Relaxed structures from a DFT study of Be on Ga's site next to O on N's site in GaN (P63mc)

They can include metastable forms, forms that only their symmetry keeps from distorting, and reference structures, such as a clean host or a free molecule. Many lattices were held, and may come from another functional. Learned potentials proposed many of the starting structures, and made any amorphous part.

A supercell with the defect (1 Be, 35 Ga, 35 N and 1 O atoms), relaxed in r2SCAN:
72
Lattice="-7.9599 2.7574 5.1846 7.9599 -2.7574 5.1846 4.7759 8.2721 5.1846" pbc="T T T"
N 0 1.82 1.949
Ga -1.601 0.921 2.599
Ga 1.591 0.95 2.597
N 6.362 -1.836 4.541
N 1.588 0.921 4.537
N 4.774 0.919 4.548
N -3.183 3.68 4.543
N 0.007 3.675 4.545
N 3.204 3.694 4.548
N -1.621 0.925 4.553
Ga 4.777 -0.921 5.19
Ga -3.25 1.839 5.17
Ga -0.015 1.836 5.189
Ga 3.187 1.849 5.188
Ga 6.378 1.828 5.181
Ga -1.593 4.59 5.184
Ga 1.602 4.6 5.184
Ga 4.81 4.643 5.169
Ga 3.247 7.352 5.169
N 4.767 -0.923 7.144
N -3.202 1.843 7.131
N 0.001 1.833 7.142
N 3.177 1.837 7.142
N 6.371 1.833 7.137
N -4.782 4.583 7.133
N -1.589 4.592 7.139
N 1.596 4.6 7.14
N 4.789 4.603 7.133
N 7.953 4.605 7.133
N 0.005 7.362 7.142
N 3.201 7.357 7.132
O 6.367 7.352 7.198
Ga -1.597 0.922 7.774
Ga 1.59 0.902 7.804
Ga 4.774 0.919 7.777
Ga 7.962 0.913 7.774
Ga -3.182 3.679 7.78
Ga 0.006 3.672 7.781
Ga 3.187 3.676 7.779
Ga 6.373 3.671 7.779
Ga 9.555 3.678 7.778
Ga -4.772 6.436 7.777
Ga -1.586 6.433 7.777
Ga 1.595 6.441 7.778
Ga 4.749 6.417 7.782
Ga 7.986 6.419 7.781
Ga -0.019 9.202 7.806
N 0.01 3.649 9.735
N 3.178 3.658 9.735
N 6.377 3.677 9.734
N 9.578 3.685 9.734
N -1.585 6.424 9.728
N 4.773 6.432 9.722
N 7.955 6.437 9.719
N 1.577 6.45 9.734
N 1.591 0.784 9.761
N -3.066 9.256 9.761
N -0.118 9.257 9.762
Be -1.593 10.106 10.093
Ga 0.03 1.783 10.354
Ga 3.15 1.788 10.353
Ga 1.587 4.598 10.365
Ga 4.773 4.584 10.374
Ga 7.975 4.597 10.373
Ga -0.028 7.403 10.354
Ga 3.176 7.356 10.375
Ga 6.365 7.353 10.366
N 1.591 4.596 12.322
N 4.778 4.599 12.327
N 3.189 7.35 12.328
N 6.366 7.353 12.3
Ga 4.791 6.443 12.989

A supercell with the defect (1 Be, 35 Ga, 35 N and 1 O atoms), relaxed in HSE06:
72
Lattice="-7.9599 2.7574 5.1846 7.9599 -2.7574 5.1846 4.7759 8.2721 5.1846" pbc="T T T"
N 0.002 1.819 1.951
Ga -1.6 0.92 2.598
Ga 1.591 0.952 2.605
N 6.363 -1.836 4.542
N 1.588 0.924 4.544
N 4.775 0.919 4.549
N -3.183 3.68 4.544
N 0.006 3.676 4.545
N 3.204 3.695 4.549
N -1.62 0.925 4.553
Ga 4.779 -0.921 5.19
Ga -3.251 1.84 5.169
Ga -0.016 1.838 5.189
Ga 6.377 1.829 5.181
Ga 3.188 1.85 5.188
Ga -1.593 4.591 5.183
Ga 1.602 4.6 5.183
Ga 4.811 4.644 5.169
Ga 3.248 7.353 5.168
N 4.77 -0.922 7.144
N -3.203 1.842 7.132
N -0.001 1.834 7.142
N 3.18 1.838 7.143
N 6.371 1.834 7.138
N -4.783 4.582 7.135
N -1.59 4.591 7.14
N 1.596 4.599 7.14
N 4.789 4.605 7.135
N 7.953 4.607 7.135
N 0.005 7.359 7.142
N 3.202 7.356 7.134
O 6.367 7.352 7.247
Ga -1.597 0.922 7.774
Ga 1.59 0.903 7.795
Ga 4.775 0.919 7.777
Ga 7.962 0.913 7.773
Ga -3.182 3.678 7.779
Ga 0.006 3.672 7.781
Ga 3.187 3.676 7.778
Ga 6.372 3.672 7.778
Ga 9.555 3.678 7.777
Ga -4.772 6.436 7.776
Ga -1.586 6.432 7.777
Ga 1.595 6.44 7.777
Ga 4.748 6.416 7.789
Ga 7.988 6.418 7.788
Ga -0.016 9.201 7.797
N 0.01 3.649 9.736
N 3.177 3.658 9.735
N 6.377 3.677 9.734
N 9.579 3.685 9.734
N -1.586 6.425 9.729
N 1.577 6.45 9.734
N 4.77 6.431 9.728
N 7.959 6.436 9.726
N 1.591 0.789 9.752
N -3.071 9.253 9.752
N -0.114 9.255 9.753
Be -1.593 10.107 10.05
Ga 0.03 1.782 10.354
Ga 3.15 1.787 10.354
Ga 1.587 4.597 10.365
Ga 4.772 4.583 10.373
Ga 7.975 4.595 10.374
Ga -0.029 7.403 10.354
Ga 3.174 7.356 10.374
Ga 6.365 7.353 10.363
N 1.591 4.596 12.323
N 4.778 4.596 12.327
N 3.187 7.352 12.328
N 6.366 7.353 12.299
Ga 4.79 6.441 12.98

A supercell with the defect (1 Be, 35 Ga, 35 N and 1 O atoms), relaxed in PBEsol:
72
Lattice="-7.9599 2.7574 5.1846 7.9599 -2.7574 5.1846 4.7759 8.2721 5.1846" pbc="T T T"
N -0.002 1.821 1.948
Ga -1.602 0.921 2.598
Ga 1.591 0.954 2.592
N 6.361 -1.836 4.541
N 1.588 0.918 4.531
N 4.774 0.919 4.549
N -3.183 3.68 4.542
N 0.006 3.675 4.545
N 3.202 3.692 4.548
N -1.618 0.925 4.552
Ga 4.775 -0.922 5.189
Ga -3.248 1.839 5.169
Ga -0.014 1.835 5.188
Ga 3.185 1.847 5.188
Ga 6.377 1.829 5.181
Ga -1.593 4.59 5.184
Ga 1.601 4.6 5.183
Ga 4.808 4.641 5.168
Ga 3.244 7.351 5.169
N 4.765 -0.924 7.144
N -3.2 1.844 7.13
N 0.003 1.831 7.142
N 3.175 1.836 7.142
N 6.37 1.833 7.136
N -4.78 4.584 7.133
N -1.589 4.592 7.139
N 1.596 4.6 7.139
N 4.789 4.601 7.132
N 7.953 4.603 7.132
N 0.005 7.365 7.142
N 3.199 7.358 7.131
O 6.367 7.352 7.141
Ga -1.595 0.921 7.774
Ga 1.59 0.898 7.812
Ga 4.774 0.919 7.776
Ga 7.962 0.914 7.774
Ga -3.18 3.68 7.78
Ga 0.007 3.672 7.78
Ga 3.186 3.675 7.778
Ga 6.373 3.67 7.779
Ga 9.557 3.678 7.778
Ga -4.771 6.438 7.777
Ga -1.586 6.434 7.776
Ga 1.594 6.441 7.778
Ga 4.747 6.415 7.776
Ga 7.989 6.417 7.776
Ga -0.021 9.204 7.814
N 0.009 3.651 9.734
N 3.179 3.66 9.734
N 6.377 3.678 9.734
N 9.576 3.685 9.733
N -1.585 6.425 9.727
N 1.579 6.449 9.733
N 4.776 6.434 9.715
N 7.953 6.439 9.714
N 1.591 0.787 9.768
N -3.069 9.254 9.768
N -0.116 9.256 9.769
Be -1.594 10.106 10.161
Ga 0.028 1.786 10.353
Ga 3.151 1.791 10.353
Ga 1.587 4.597 10.365
Ga 4.774 4.586 10.373
Ga 7.973 4.598 10.373
Ga -0.026 7.401 10.354
Ga 3.178 7.355 10.374
Ga 6.365 7.353 10.368
N 1.591 4.596 12.321
N 4.778 4.601 12.327
N 3.191 7.349 12.328
N 6.366 7.353 12.301
Ga 4.795 6.445 12.997

A supercell with the defect (1 Be, 35 Ga, 35 N and 1 O atoms), relaxed in RPBE:
72
Lattice="-7.9599 2.7574 5.1846 7.9599 -2.7574 5.1846 4.7759 8.2721 5.1846" pbc="T T T"
N -0.006 1.821 1.947
Ga -1.605 0.922 2.599
Ga 1.59 0.954 2.581
N 6.358 -1.835 4.54
N 1.587 0.914 4.522
N -3.182 3.681 4.541
N 0.008 3.674 4.546
N 3.204 3.693 4.548
N -1.621 0.925 4.554
N 4.773 0.919 4.55
Ga 4.771 -0.923 5.189
Ga -3.251 1.839 5.168
Ga -0.013 1.833 5.188
Ga 3.182 1.847 5.187
Ga 6.378 1.827 5.18
Ga -1.593 4.589 5.184
Ga 1.601 4.601 5.183
Ga 4.81 4.643 5.167
Ga 3.247 7.351 5.167
N 4.76 -0.926 7.145
N -3.198 1.846 7.129
N 0.006 1.829 7.143
N 3.171 1.834 7.143
N 6.37 1.832 7.136
N -4.777 4.586 7.132
N -1.588 4.592 7.139
N 1.596 4.602 7.139
N 4.79 4.597 7.132
N 7.954 4.6 7.132
N 0.005 7.369 7.143
N 3.198 7.36 7.13
O 6.367 7.352 7.078
Ga -1.595 0.921 7.773
Ga 1.59 0.893 7.824
Ga 4.772 0.919 7.775
Ga 7.962 0.913 7.775
Ga -3.179 3.68 7.781
Ga 0.008 3.671 7.78
Ga 3.186 3.674 7.778
Ga 6.374 3.668 7.781
Ga 9.558 3.678 7.777
Ga -4.77 6.439 7.776
Ga -1.585 6.435 7.775
Ga 1.594 6.443 7.777
Ga 4.747 6.414 7.765
Ga 7.989 6.417 7.765
Ga -0.027 9.207 7.826
N 0.01 3.648 9.734
N 3.179 3.66 9.735
N 6.378 3.678 9.735
N 9.577 3.687 9.733
N -1.584 6.423 9.727
N 4.779 6.435 9.706
N 7.948 6.441 9.704
N 1.579 6.451 9.734
N 1.591 0.772 9.782
N -3.056 9.261 9.782
N -0.129 9.264 9.782
Be -1.594 10.106 10.213
Ga 0.029 1.783 10.352
Ga 3.149 1.789 10.352
Ga 1.587 4.598 10.364
Ga 4.774 4.588 10.372
Ga 7.974 4.601 10.373
Ga -0.026 7.404 10.353
Ga 3.18 7.354 10.373
Ga 6.364 7.353 10.368
N 1.591 4.595 12.321
N 4.779 4.605 12.328
N 3.195 7.347 12.329
N 6.366 7.354 12.299
Ga 4.8 6.447 13.009

A supercell with the defect (1 Be, 77 Ga, 77 N and 1 O atoms), relaxed in r2SCAN:
156
Lattice="11.1438 -2.7574 5.1846 -1.592 -8.2721 10.3692 6.3679 -5.5148 -10.3692" pbc="T T T"
N 7.961 -6.429 -8.419
Ga 6.367 -7.349 -7.776
N 6.36 -7.352 -5.822
N 9.549 -7.353 -5.83
N 12.737 -7.354 -5.822
N 4.776 -4.594 -5.825
Ga 6.368 -9.192 -5.179
Ga 4.757 -6.434 -5.189
Ga 7.959 -6.437 -5.181
Ga 11.14 -6.44 -5.179
N 9.55 -9.193 -3.254
N 6.374 -9.195 -3.226
N 12.726 -9.195 -3.227
N 15.916 -9.191 -3.23
N 4.769 -6.434 -3.235
N 7.964 -6.441 -3.227
N 11.136 -6.441 -3.226
N 3.183 -3.677 -3.233
N 6.372 -3.68 -3.232
Ga 4.781 -10.108 -2.588
Ga 7.976 -10.101 -2.566
Ga 11.124 -10.1 -2.566
Ga 14.319 -10.108 -2.588
Ga 6.365 -7.354 -2.594
Ga 9.55 -7.375 -2.566
Ga 12.735 -7.354 -2.593
Ga 15.922 -7.351 -2.594
Ga 4.777 -4.596 -2.594
Ga 7.963 -4.604 -2.589
N 6.39 -12.845 -0.635
N 4.807 -10.101 -0.634
N 14.296 -10.103 -0.634
N 8.079 -10.043 -0.608
N 11.025 -10.042 -0.608
N 9.552 -7.49 -0.608
N 3.183 -7.351 -0.644
N 6.367 -7.353 -0.643
N 12.736 -7.352 -0.642
N 4.778 -4.597 -0.641
N 7.97 -4.626 -0.635
N 11.134 -4.623 -0.633
N 3.186 -1.837 -0.64
Be 9.551 -9.193 -0.279
Ga 4.788 -11.942 -0.003
Ga 7.994 -11.894 -0.016
Ga 11.112 -11.893 -0.015
Ga 14.317 -11.943 0.001
Ga 3.203 -9.19 -0.004
Ga 6.435 -9.191 -0.015
Ga 12.669 -9.192 -0.016
Ga 7.992 -6.491 -0.016
Ga 11.11 -6.49 -0.016
Ga 4.782 -6.438 -0.005
Ga 14.322 -6.437 -0.003
Ga 3.187 -3.675 -0.002
Ga 6.378 -3.691 -0.004
Ga 9.549 -3.685 -0.001
Ga 1.601 -0.904 -0.005
N 7.975 -11.936 1.949
N 11.132 -11.936 1.949
N 6.388 -9.188 1.949
N 12.716 -9.188 1.947
N 7.965 -6.453 1.948
N 11.137 -6.451 1.948
N 9.554 -14.707 1.952
N 4.782 -11.947 1.953
N 14.327 -11.948 1.955
N 3.191 -9.191 1.951
O 9.552 -9.191 2.016
N 1.589 -6.437 1.952
N 4.776 -6.437 1.95
N 3.183 -3.678 1.95
N 6.371 -3.683 1.95
N 9.551 -3.68 1.954
Ga 6.375 -12.865 2.588
Ga 9.554 -12.873 2.594
Ga 12.734 -12.864 2.589
Ga 4.783 -10.108 2.587
Ga 7.937 -10.125 2.601
Ga 11.168 -10.125 2.599
Ga 14.322 -10.107 2.586
Ga 3.184 -7.352 2.594
Ga 6.365 -7.351 2.594
Ga 12.738 -7.351 2.591
Ga 9.552 -7.324 2.599
Ga 1.59 -4.596 2.59
Ga 4.776 -4.597 2.589
Ga 7.96 -4.602 2.589
Ga 11.144 -4.599 2.587
Ga 3.184 -1.838 2.589
Ga 6.368 -1.843 2.593
N 14.335 -15.621 4.546
N 6.373 -12.868 4.543
N 9.556 -12.871 4.547
N 12.744 -12.863 4.544
N 1.592 -10.111 4.544
N 4.78 -10.109 4.542
N 7.966 -10.107 4.543
N 11.139 -10.108 4.541
N 3.182 -7.351 4.547
N 6.366 -7.351 4.547
N 9.553 -7.356 4.541
N 12.736 -7.352 4.544
N 1.587 -4.598 4.54
N 4.776 -4.596 4.539
N 7.961 -4.597 4.544
N 11.149 -4.59 4.543
Ga 12.739 -14.705 5.182
Ga 4.778 -11.95 5.183
Ga 7.963 -11.952 5.189
Ga 11.148 -11.953 5.188
Ga 3.183 -9.192 5.182
Ga 6.366 -9.188 5.189
Ga 9.553 -9.19 5.193
Ga 12.739 -9.19 5.185
Ga 1.588 -6.433 5.191
Ga 4.772 -6.428 5.191
Ga 7.957 -6.432 5.189
Ga 11.149 -6.428 5.185
Ga 3.181 -3.678 5.177
Ga 6.364 -3.68 5.189
Ga 9.553 -3.674 5.184
N 12.737 -14.706 7.135
N 11.143 -11.951 7.14
N 7.961 -11.948 7.14
N 3.186 -9.193 7.136
N 6.368 -9.188 7.14
N 9.552 -9.19 7.141
N 1.592 -6.428 7.144
N 4.773 -6.426 7.144
N 7.958 -6.434 7.14
N 11.141 -6.432 7.136
Ga 9.55 -12.876 7.783
Ga 12.74 -12.869 7.776
Ga 1.594 -10.11 7.776
Ga 4.777 -10.113 7.778
Ga 7.958 -10.11 7.782
Ga 11.143 -10.113 7.783
Ga 3.183 -7.353 7.778
Ga 0.003 -7.349 7.78
Ga 6.362 -7.347 7.783
Ga 9.55 -7.35 7.782
N 4.779 -10.119 9.731
N 7.953 -10.11 9.735
N 11.139 -10.117 9.735
N 3.186 -7.356 9.728
N 6.347 -7.333 9.737
N 9.546 -7.35 9.734
Ga 11.135 -11.963 10.368
Ga 3.188 -9.189 10.366
Ga 6.359 -9.18 10.369
Ga 9.547 -9.191 10.372
N 11.142 -11.951 12.323
N 6.364 -9.188 12.324
N 9.551 -9.191 12.325
Ga 7.96 -10.11 12.961
